Relaxed crystal structures

ZnS (R3m), relaxed in r2SCAN:
{"group": "R3m", "cell": {"a": 3.811, "c": 186.778}, "sites": [["Zn", "3a", 0, 0, 0], ["Zn", "3a", 0, 0, 0.0334], ["Zn", "3a", 0, 0, 0.0667], ["Zn", "3a", 0, 0, 0.1167], ["Zn", "3a", 0, 0, 0.1667], ["Zn", "3a", 0, 0, 0.2167], ["Zn", "3a", 0, 0, 0.2667], ["Zn", "3a", 0, 0, 0.3167], ["Zn", "3a", 0, 0, 0.3834], ["Zn", "3a", 0, 0, 0.4334], ["Zn", "3a", 0, 0, 0.4834], ["Zn", "3a", 0, 0, 0.5334], ["Zn", "3a", 0, 0, 0.5834], ["Zn", "3a", 0, 0, 0.6334], ["Zn", "3a", 0, 0, 0.6833], ["Zn", "3a", 0, 0, 0.75], ["Zn", "3a", 0, 0, 0.8], ["Zn", "3a", 0, 0, 0.85], ["Zn", "3a", 0, 0, 0.9], ["Zn", "3a", 0, 0, 0.95], ["S", "3a", 0, 0, 0.0125], ["S", "3a", 0, 0, 0.0458], ["S", "3a", 0, 0, 0.0792], ["S", "3a", 0, 0, 0.1292], ["S", "3a", 0, 0, 0.1792], ["S", "3a", 0, 0, 0.2292], ["S", "3a", 0, 0, 0.2792], ["S", "3a", 0, 0, 0.3292], ["S", "3a", 0, 0, 0.3959], ["S", "3a", 0, 0, 0.4459], ["S", "3a", 0, 0, 0.4959], ["S", "3a", 0, 0, 0.5459], ["S", "3a", 0, 0, 0.5959], ["S", "3a", 0, 0, 0.6458], ["S", "3a", 0, 0, 0.6959], ["S", "3a", 0, 0, 0.7625], ["S", "3a", 0, 0, 0.8125], ["S", "3a", 0, 0, 0.8625], ["S", "3a", 0, 0, 0.9125], ["S", "3a", 0, 0, 0.9625]]}
